Relaxed surfaces of ZnBeSi2As4 (Pc)

Miller indices refer to the conventional cell with roughly a = 6.6 Å, b = 7.7 Å, c = 6.6 Å, beta = 108.8°. A slab's termination, or an adsorbate's site, needn't be the most stable one. Unless it was free, the lattice is the bulk crystal's, which may come from another functional.

A (010) slab (16 As, 4 Be, 8 Si and 4 Zn atoms), relaxed in r2SCAN:
32
Lattice="6.6441 0 0 2.1393 6.2916 0 0 0 27.4213" pbc="T T F"
As 6.72 2.514 6.753
As 4.514 5.498 6.763
Zn 0.227 0.208 7.355
Si 4.733 3.277 7.449
Si 5.401 6.251 8.817
As 3.167 2.351 8.937
Be 7.595 3.093 8.865
As 7.591 5.363 8.917
As 4.283 5.399 10.723
As 6.524 2.337 10.76
Be 4.341 3.122 10.802
Si 8.72 6.237 10.792
As 3.283 2.409 12.69
Si 7.663 3.122 12.716
As 7.664 5.463 12.725
Zn 5.4 6.277 12.678
As 6.605 2.409 14.731
Si 4.341 3.122 14.706
As 4.342 5.463 14.697
Zn 8.722 6.277 14.744
Be 7.663 3.122 16.619
Si 5.397 6.237 16.63
As 3.202 2.337 16.662
As 7.605 5.399 16.699
As 6.489 2.351 18.484
As 4.269 5.363 18.504
Be 4.273 3.093 18.556
Si 8.723 6.251 18.604
Si 1.411 3.277 19.973
Zn 3.549 0.208 20.066
As 3.398 2.514 20.668
As 7.836 5.498 20.658

A (010) slab (16 As, 4 Be, 8 Si and 4 Zn atoms), relaxed in r2SCAN:
32
Lattice="6.6441 0 0 2.1393 6.2916 0 0 0 27.5924" pbc="T T F"
As 4.376 5.413 6.574
As 6.671 2.382 6.989
Si 0.381 0.081 7.434
Be 4.62 3.373 7.479
Zn 5.28 6.262 8.737
As 7.598 5.491 8.873
As 3.299 2.4 8.967
Si 7.69 3.147 8.964
As 4.337 5.46 10.88
Zn 8.699 6.29 10.933
As 6.641 2.418 10.983
Si 4.374 3.112 10.966
Si 5.385 6.253 12.832
As 3.215 2.345 12.902
Be 7.68 3.107 12.871
As 7.579 5.383 12.885
As 6.537 2.345 14.69
Be 4.358 3.107 14.721
As 4.257 5.383 14.707
Si 8.707 6.253 14.76
As 3.319 2.418 16.61
Si 7.696 3.112 16.626
As 7.659 5.46 16.712
Zn 5.377 6.29 16.659
As 6.621 2.4 18.626
Si 4.368 3.147 18.628
As 4.276 5.491 18.719
Zn 8.602 6.262 18.855
Be 1.298 3.373 20.114
Si 3.703 0.081 20.159
As 3.349 2.382 20.604
As 7.698 5.413 21.019

A (101) slab (24 As, 6 Be, 12 Si and 6 Zn atoms), relaxed in r2SCAN with the first 16 atoms held:
48
Lattice="7.7383 0 0 0 10.8043 0 0 0 23.6993" pbc="T T F"
As 1.018 3.963 10.839
As 4.781 4.066 10.846
Be 2.932 2.701 10.889
Si 6.741 2.685 10.873
Si 2.932 8.116 10.88
Zn 6.733 8.107 10.85
As 1.008 9.437 10.894
As 4.791 9.543 10.926
Be 4.807 0 12.823
As 6.72 1.263 12.774
As 2.957 1.366 12.781
Zn 1.005 5.407 12.785
Si 4.806 5.415 12.815
As 6.731 6.737 12.829
Si 0.998 10.789 12.808
As 2.947 6.842 12.86
As 4.793 4.393 6.721
As 1.014 9.376 6.682
As 1.088 4.276 6.835
As 4.805 9.497 6.994
Si 3.058 3.192 7.447
Zn 6.722 3.153 7.384
Be 2.842 8.381 7.5
Si 6.862 8.424 7.495
Zn 0.974 10.706 8.78
Si 4.797 0.029 8.935
As 6.748 1.331 8.942
Be 4.757 5.324 8.905
Si 0.984 5.374 8.911
As 6.677 6.591 8.888
As 2.9 1.429 8.969
As 2.951 6.729 8.964
Si 6.745 8.126 14.744
As 1.03 9.378 14.7
As 4.78 9.473 14.681
Si 2.899 2.694 14.776
As 0.91 3.946 14.834
As 4.795 4.093 14.771
Be 2.915 8.098 14.774
Zn 6.655 2.505 14.924
Si 1.079 5.823 16.159
Be 4.759 5.809 16.156
Zn 0.936 0.32 16.348
Si 4.962 0.389 16.261
As 6.75 6.842 16.714
As 3.013 1.541 16.82
As 2.948 6.945 16.779
As 6.717 1.397 17.212

A (12-3) slab (48 As, 12 Be, 24 Si and 12 Zn atoms), relaxed in r2SCAN with the first 32 atoms held:
96
Lattice="10.9434 0 0 -0.0013 15.3794 0 0 0 23.6806" pbc="T T F"
As 1.991 4.46 10.814
As 7.509 12.077 10.843
As 2.057 0.45 10.9
As 7.535 0.667 10.865
Zn 3.376 2.474 10.881
Be 8.923 2.491 10.892
As 7.592 4.34 10.945
Si 8.874 6.301 10.876
Si 3.44 6.355 10.889
As 7.464 8.227 10.882
As 2.094 8.272 10.883
Si 3.445 10.177 10.906
Si 8.869 10.169 10.859
As 2.07 12.127 10.937
Be 3.408 13.996 10.863
Zn 8.901 14.046 10.918
As 4.726 14.097 12.736
Si 0.667 0.559 12.798
Si 6.177 0.612 12.811
As 4.831 2.53 12.805
As 10.201 2.484 12.804
Si 0.662 4.427 12.781
Si 6.181 4.434 12.828
As 10.245 6.334 12.765
Zn 0.694 8.304 12.84
Be 6.144 8.253 12.785
As 4.792 10.087 12.822
As 10.27 10.303 12.787
Be 0.715 12.128 12.814
Zn 6.112 12.11 12.803
As 4.807 6.385 12.859
As 10.327 13.977 12.867
As 1.937 8.107 6.541
As 7.562 4.396 6.679
As 7.258 11.881 6.8
As 7.37 0.645 6.899
As 1.912 12.208 6.872
As 1.958 0.512 6.969
As 1.901 4.374 6.996
As 7.367 8.235 6.956
Zn 8.502 13.856 7.345
Zn 3.04 10.136 7.359
Si 3.003 6.389 7.482
Si 8.494 6.369 7.509
Be 8.449 10.141 7.514
Be 3.069 13.976 7.547
Si 3.044 2.45 7.598
Si 8.584 2.509 7.555
Zn 0.774 8.241 8.789
Si 6.197 12.03 8.85
Si 6.157 0.481 8.937
As 4.879 2.464 8.921
Zn 6.252 4.456 8.882
As 10.236 10.2 8.877
Si 0.789 12.102 8.882
As 10.297 13.979 8.933
Si 0.684 0.502 8.964
Be 0.639 4.384 8.976
As 10.288 6.224 8.976
As 4.826 6.437 8.96
Be 6.201 8.279 8.974
As 4.85 10.09 8.996
As 4.752 13.956 8.984
As 10.321 2.515 9.088
As 7.532 8.326 14.618
As 2.047 0.615 14.731
Be 8.927 2.452 14.727
As 7.579 4.296 14.728
As 2.066 4.549 14.702
Be 3.442 6.353 14.705
Si 8.897 10.292 14.72
As 2.029 12.159 14.697
As 7.572 0.613 14.776
Zn 8.908 6.33 14.827
As 2.201 8.215 14.76
Si 3.419 10.24 14.757
As 7.553 12.179 14.764
Si 3.464 14.099 14.777
Zn 3.533 2.546 14.9
Si 8.998 14.042 14.871
Si 0.388 8.302 16.132
Si 5.774 8.254 16.098
Be 5.809 0.616 16.201
Si 5.782 4.265 16.202
Si 0.248 4.481 16.177
Be 0.353 12.194 16.151
Zn 0.208 0.619 16.317
Zn 5.747 12.234 16.337
As 4.69 6.294 16.711
As 10.215 10.253 16.687
As 9.971 2.709 16.812
As 4.586 10.103 16.827
As 4.554 14.254 16.806
As 10.097 13.914 16.899
As 10.247 6.447 16.987
As 4.808 2.449 17.07

A (011) slab (24 As, 6 Be, 12 Si and 6 Zn atoms), relaxed in r2SCAN with the first 22 atoms held:
48
Lattice="6.6454 0 0 -2.1389 9.9724 0 0 0 28.5482" pbc="T T F"
Be 2.261 4.266 11.21
Zn 4.495 9.178 11.227
As 3.258 2.292 11.816
As -0.939 7.183 11.851
Zn 5.565 2.75 12.4
Be 1.191 7.705 12.468
As 2.277 5.746 12.991
As 0.026 0.722 13.096
Si 4.52 6.241 13.64
Si 2.239 1.215 13.686
As 5.602 4.27 14.266
As 1.207 9.146 14.281
Si 1.17 4.747 14.868
Si 3.45 9.679 14.898
As 2.189 2.696 15.541
As 4.637 7.736 15.455
Zn 4.495 3.174 16.108
Be 0.122 8.234 16.092
As 5.706 1.179 16.732
As 1.119 6.26 16.697
Be 1.191 1.7 17.35
Zn 3.426 6.718 17.281
As 1.02 3.93 7.154
As 0.3 6.265 7.925
As 4.392 1.772 8.073
Be 3.028 3.599 8.115
Zn 4.066 8.754 8.09
Si -0.052 2.503 8.754
Si 2.386 7.195 8.804
As 1.016 0.407 9.217
As 3.506 5.227 9.499
Si 3.302 0.772 9.938
Si -0.876 5.699 10
As 0.166 3.762 10.696
As 2.117 8.673 10.673
As 0.186 9.708 17.758
As 4.456 4.646 17.975
Si 4.504 0.219 18.539
Si -0.014 5.253 18.565
As 1.104 3.209 19.064
As 3.628 8.297 19.345
Si -0.664 8.777 19.74
Si 3.243 3.96 19.891
Zn 2.516 6.328 20.398
As 4.21 1.705 20.456
As 0.072 6.609 20.494
Be 0.344 1.782 20.56
As 1.985 0.484 21.415
